Relaxed point defects in AgZnInSe3 (Cm)

Each is one defect in a periodic cell, named by the atoms that it adds and removes. Nearby atoms may have rearranged, and its site needn't be the most stable one. Unless it was free, the lattice is the bulk crystal's, which may come from another functional.

C in place of one Ag atom (Ag7CIn8Se24Zn8, charge +3), loosely relaxed in r2SCAN+rVV10:
48
Lattice="2.5666 8.2635 -5.4067 2.5666 -8.2635 -5.4067 -11.2947 0 -5.3571" pbc="T T T"
Zn -2.028 -0.001 -13.987
In -5.377 -1.952 -12.716
In -5.38 1.95 -12.715
Se -6.092 -3.987 -11.19
Se -6.09 3.988 -11.188
Se -6.092 -0.001 -11.145
Ag -1.782 -2.016 -10.857
Ag -1.799 2.012 -10.867
Ag -8.677 -4.265 -10.77
C 5.107 -0.002 -10.794
Ag -8.674 4.264 -10.767
Ag -8.706 -0.001 -10.736
Se -2.533 -4.042 -9.372
Se -2.543 -0.001 -9.359
Se -2.529 4.038 -9.372
Zn 1.967 -1.938 -9.086
Zn 1.976 1.93 -9.088
Zn -4.898 -3.955 -8.959
Zn -4.894 3.965 -8.96
Zn -4.91 0.005 -8.898
Se -5.445 -6.129 -7.842
Se 1.477 -3.978 -7.767
Se 1.482 3.967 -7.765
Se -5.439 6.128 -7.831
Se -5.648 -1.988 -7.662
Se 1.429 -0.003 -7.74
Se -5.64 1.998 -7.658
In -1.115 -4.023 -7.255
In -1.109 4.007 -7.255
In -8.215 -2.108 -7.177
In -1.159 -0.009 -7.207
In -8.206 2.109 -7.176
Se -1.734 -6.153 -5.803
Se -1.723 6.145 -5.809
Se -1.751 -2.037 -5.622
Se -9.237 -0.002 -5.595
Se -1.741 2.02 -5.619
Ag -4.39 -2.163 -5.394
Ag -4.379 2.158 -5.385
Se 1.991 -6.566 -4.353
Se 1.993 6.564 -4.35
Se 1.88 -2.151 -4.069
Se 1.887 2.148 -4.066
Se -4.908 -0.004 -3.965
Zn -0.433 -2.296 -3.556
Zn -0.425 2.282 -3.548
Se -0.853 -0.003 -1.868
In -3.597 -0.002 -1.753

C in place of one Ag atom (Ag7CIn8Se24Zn8, charge +1), loosely relaxed in r2SCAN+rVV10:
48
Lattice="2.5666 8.2635 -5.4067 2.5666 -8.2635 -5.4067 -11.2947 0 -5.3571" pbc="T T T"
In -5.502 -1.976 -12.771
In -5.505 1.977 -12.774
Se -6.081 -4.067 -11.246
Se 0.731 -2.083 -11.154
Se -6.114 0.001 -11.153
Se 0.729 2.083 -11.152
Se -6.08 4.066 -11.246
Ag -1.918 -2.074 -10.918
Ag -1.921 2.06 -10.921
Ag -8.673 -4.323 -10.715
Ag -8.745 0.001 -10.695
Ag -8.673 4.324 -10.713
C 4.859 0.004 -10.566
Se 4.259 -1.718 -9.635
Se 4.251 1.72 -9.639
Se -2.482 -4.117 -9.371
Se -2.469 -0.005 -9.377
Se -2.479 4.104 -9.366
Zn -4.864 -4.097 -9.048
Zn 1.875 -2.003 -8.983
Zn -4.836 -0.004 -8.975
Zn 1.867 2.001 -8.979
Zn -4.861 4.1 -9.048
Se -5.544 -6.202 -7.897
Se -5.542 6.202 -7.896
Se -5.432 -2.079 -7.774
Se -5.43 2.076 -7.782
Se 1.397 -4.054 -7.693
Se 1.343 -0.002 -7.69
Se 1.399 4.056 -7.691
In -1.176 -4.063 -7.167
In -7.955 -2.059 -7.248
In -7.95 2.059 -7.249
In -1.173 4.061 -7.164
In -1.209 0.001 -7.148
Se -8.606 0.001 -5.828
Se -1.675 -2.026 -5.54
Se -1.676 2.026 -5.539
Ag -4.312 -2.1 -5.413
Ag -4.312 2.087 -5.424
Se 1.88 -2.17 -4.005
Se -4.993 -0.002 -3.985
Se 1.881 2.171 -4.004
Zn -7.391 0.001 -3.69
Zn -0.424 -2.124 -3.326
Zn -0.423 2.123 -3.322
In -3.695 0.002 -1.791
Se -1.001 0.002 -1.726

C in place of one Ag atom (Ag7CIn8Se24Zn8, charge -1), loosely relaxed in r2SCAN+rVV10:
48
Lattice="2.5666 8.2635 -5.4067 2.5666 -8.2635 -5.4067 -11.2947 0 -5.3571" pbc="T T T"
C -6.203 -0.009 -15.181
Se -6.845 -1.728 -14.678
Se -6.853 1.713 -14.699
Zn -2.682 0.003 -14.491
In -5.493 2.245 -12.466
In -5.478 -2.236 -12.449
Se -5.963 -4.483 -11.188
Se -5.971 4.485 -11.182
Se -6.079 0.002 -11.144
Ag -8.559 -4.424 -10.789
Ag -1.678 -2.129 -10.846
Ag -1.695 2.119 -10.845
Ag -8.569 4.419 -10.779
Ag -8.721 -0.008 -10.655
Se -2.423 -0.007 -9.474
Se -2.472 -4.189 -9.426
Se -2.465 4.189 -9.429
Zn -4.873 -4.197 -8.986
Zn 1.963 -1.984 -8.998
Zn -4.795 0.002 -9.019
Zn 1.962 1.976 -8.998
Zn -4.865 4.209 -8.99
Se -5.484 -2.081 -7.9
Se -5.474 2.09 -7.907
Se 1.524 -4.121 -7.81
Se 1.529 4.113 -7.807
Se -5.547 -6.205 -7.718
Se 1.36 -0.003 -7.7
Se -5.54 6.211 -7.715
In -1.05 -4.118 -7.31
In -8.026 -1.498 -7.29
In -8.011 1.494 -7.292
In -1.045 4.109 -7.313
In -1.206 -0.001 -7.247
Se -1.634 -6.233 -5.836
Se -1.747 -2.1 -5.766
Se -1.752 2.097 -5.766
Se -1.623 6.224 -5.838
Ag -4.407 -1.976 -5.53
Ag -4.42 1.973 -5.528
Se -9.699 -0.005 -5.395
Se 1.939 -2.272 -4.086
Se -5.324 -0.004 -4.058
Se 1.939 2.256 -4.087
Zn -0.421 -2.029 -3.654
Zn -0.419 2.02 -3.658
Se -1.07 -0.002 -2.42
In -3.656 -0.002 -2.088

C in place of one Ag atom (Ag7CIn8Se24Zn8, charge -3), loosely relaxed in r2SCAN+rVV10:
48
Lattice="2.5666 8.2635 -5.4067 2.5666 -8.2635 -5.4067 -11.2947 0 -5.3571" pbc="T T T"
In -5.834 -2.237 -13.084
In -5.834 2.243 -13.093
In 1.435 0.002 -12.249
C 3.512 0.009 -11.53
Se -5.974 0.002 -11.295
Se 0.527 -2.212 -11.073
Se 0.512 2.211 -11.066
Se -5.958 -4.159 -10.979
Se -5.981 4.162 -10.978
Ag -2.13 -2.07 -10.733
Ag -8.503 -0.008 -10.73
Ag -2.145 2.056 -10.733
Ag -8.537 -4.427 -10.501
Ag -8.572 4.43 -10.516
Se -9.249 2.154 -9.355
Se -2.476 -4.195 -9.274
Se -9.259 -2.162 -9.348
Se -2.49 4.191 -9.284
Se -2.537 -0.006 -9.215
Zn 2.022 -2.059 -9.11
Zn -4.994 -0.004 -9.076
Zn 2.011 2.046 -9.108
Zn -4.861 -4.268 -8.784
Zn -4.876 4.268 -8.791
Se -5.603 -6.286 -7.713
Se 1.566 -4.061 -7.681
Se -5.467 -2.065 -7.715
Se 1.452 -0.004 -7.736
Se -5.464 2.061 -7.716
Se 1.556 4.061 -7.69
Se -5.604 6.285 -7.708
In -1.012 -4.172 -7.183
In -1.023 4.162 -7.195
In -8.003 -2.065 -7.068
In -1.062 -0.001 -7.137
In -8 2.063 -7.073
Se -1.615 -2.092 -5.632
Se -8.566 0.002 -5.59
Se -1.615 2.089 -5.63
Ag -4.286 -2.023 -5.385
Ag -4.29 2.016 -5.381
Se 1.551 -6.749 -4.809
Se 1.569 6.763 -4.777
Se -4.837 -0.005 -3.764
Zn -0.332 -2.137 -3.48
Zn -7.272 -0.002 -3.457
Zn -0.321 2.146 -3.484
Se -0.371 0.006 -2.24

C in place of one Ag atom (Ag7CIn8Se24Zn8, charge -2, atomic moments summing to 0.6 μB), loosely relaxed in r2SCAN+rVV10:
48
Lattice="2.5666 8.2635 -5.4067 2.5666 -8.2635 -5.4067 -11.2947 0 -5.3571" pbc="T T T"
In -5.769 2.395 -13.124
In -5.709 -1.914 -12.889
In 1.515 -0.108 -12.199
C 3.585 -0.127 -11.379
Se -6.01 0.176 -11.24
Se -6.034 -4.043 -11.102
Se 0.586 2.131 -11.105
Se 0.532 -2.288 -11.049
Se -5.995 4.224 -10.986
Ag -2.11 -2.019 -10.768
Ag -2.069 2.11 -10.805
Ag -8.609 4.301 -10.75
Ag -8.569 0.002 -10.741
Ag -8.608 -4.465 -10.506
Se 4.205 1.404 -10.089
Se -9.262 -2.158 -9.37
Se -9.303 2.175 -9.354
Se -2.496 -4.161 -9.336
Se -2.535 0.049 -9.262
Se -2.507 4.178 -9.284
Zn 2.042 1.989 -9.121
Zn 1.946 -2.111 -9.043
Zn -4.966 0.021 -9.027
Zn -4.882 -4.178 -8.891
Zn -4.884 4.243 -8.802
Se -5.569 -6.205 -7.776
Se 1.504 4.026 -7.779
Se -5.59 6.325 -7.755
Se -5.477 -2.037 -7.725
Se 1.43 -0.036 -7.742
Se -5.461 2.087 -7.687
Se 1.516 -4.122 -7.643
In -1.075 -4.186 -7.214
In -1.095 -0.033 -7.156
In -1.057 4.077 -7.186
In -8.019 -1.998 -7.089
In -8.002 2.115 -7.114
Se -1.648 -2.114 -5.647
Se -8.546 0.067 -5.596
Se -1.62 2.025 -5.595
Ag -4.316 -2.035 -5.38
Ag -4.292 1.998 -5.344
Se 1.582 6.564 -4.631
Se -4.779 -0.027 -3.719
Zn -0.337 -2.153 -3.513
Zn -7.217 0.076 -3.489
Zn -0.355 2.076 -3.413
Se -0.343 -0.09 -2.14

C in place of one Ag atom (Ag7CIn8Se24Zn8, atomic moments summing to 0.6 μB), relaxed in r2SCAN+rVV10:
48
Lattice="2.5666 8.2635 -5.4067 2.5666 -8.2635 -5.4067 -11.2947 0 -5.3571" pbc="T T T"
C -6.023 -0.021 -14.409
In -5.462 -1.882 -12.683
In -5.463 1.925 -12.653
Se -6.053 -4.069 -11.209
Se 0.833 2.042 -11.207
Se -6.049 4.096 -11.191
Se -6.177 0.01 -11.002
Ag -8.649 -4.301 -10.853
Ag -1.801 -2.062 -10.898
Ag -1.797 2.066 -10.905
Ag -8.652 4.274 -10.867
Se 4.372 -1.758 -9.517
Se 4.387 1.724 -9.488
Se -2.536 -4.09 -9.396
Se -2.529 0.004 -9.43
Se -2.525 4.092 -9.397
Zn -4.923 -4.1 -9.004
Zn 1.957 -2.013 -9.004
Zn 1.959 1.993 -9
Zn -4.907 4.104 -8.989
Zn -4.873 0.004 -8.893
Se -5.52 -6.205 -7.845
Se 1.422 -4.129 -7.822
Se 1.426 4.118 -7.834
Se -5.514 6.211 -7.843
Se -5.522 -2.069 -7.741
Se 1.37 -0.01 -7.714
Se -5.519 2.075 -7.737
In -1.129 -4.114 -7.265
In -1.195 -0.002 -7.26
In -1.122 4.106 -7.264
In -8.068 -2.032 -7.24
In -8.067 2.05 -7.24
Se -8.845 0.009 -5.808
Se -1.739 6.211 -5.804
Se -1.724 -2.065 -5.724
Se -1.724 2.06 -5.723
Ag -4.345 -2.097 -5.405
Ag -4.345 2.1 -5.4
Ag 2.464 -0.007 -5.285
Se 1.85 -2.243 -4.05
Se 1.848 2.229 -4.051
Se -5.103 0.001 -4.031
Zn -7.515 0.003 -3.714
Zn -0.507 -1.988 -3.545
Zn -0.51 1.984 -3.542
Se -1.047 -0.004 -2.211
In -3.629 -0.004 -1.94

C in place of one Ag atom (Ag7CIn8Se24Zn8, charge +2, atomic moments summing to 0.6 μB), loosely relaxed in r2SCAN+rVV10:
48
Lattice="2.5666 8.2635 -5.4067 2.5666 -8.2635 -5.4067 -11.2947 0 -5.3571" pbc="T T T"
In -5.383 -1.961 -12.695
In -5.375 1.96 -12.697
Se -6.048 -4.058 -11.233
Se 0.793 -2.098 -11.188
Se 0.793 2.085 -11.186
Se -6.047 4.053 -11.233
Se -6.08 0.002 -11.125
Ag -1.838 -2.039 -10.91
Ag -1.838 2.031 -10.912
Ag -8.629 -4.298 -10.748
Ag -8.706 -0.001 -10.72
Ag -8.632 4.295 -10.745
C 4.384 -0.002 -10.554
Se 4.353 -1.716 -9.63
Se 4.352 1.709 -9.633
Se -2.49 -4.082 -9.402
Se -9.324 -2.17 -9.376
Se -2.455 -0.003 -9.376
Se -9.325 2.166 -9.373
Se -2.488 4.07 -9.399
Zn -4.865 -4.064 -9.021
Zn 1.895 -1.982 -9.018
Zn 1.897 1.975 -9.018
Zn -4.863 4.064 -9.02
Zn -4.816 -0.001 -8.943
Se -5.452 -6.198 -7.89
Se -5.457 6.193 -7.886
Se -5.463 -2.054 -7.757
Se -5.459 2.052 -7.757
Se 1.443 -4.006 -7.705
Se 1.397 -0.004 -7.705
Se 1.448 4.002 -7.708
In -1.155 -4.074 -7.237
In -7.981 -2.032 -7.179
In -1.156 -0.004 -7.18
In -7.976 2.029 -7.179
In -1.149 4.06 -7.235
Se -8.714 -0.001 -5.717
Se -1.7 -2.05 -5.607
Se -1.694 2.039 -5.601
Ag -4.35 -2.128 -5.414
Ag -4.342 2.115 -5.414
Se -4.926 -0.005 -3.984
Zn -7.322 -0.007 -3.679
Zn -0.34 -2.381 -3.582
Zn -0.34 2.371 -3.567
In -3.628 -0.006 -1.791
Se -0.918 -0.005 -1.664
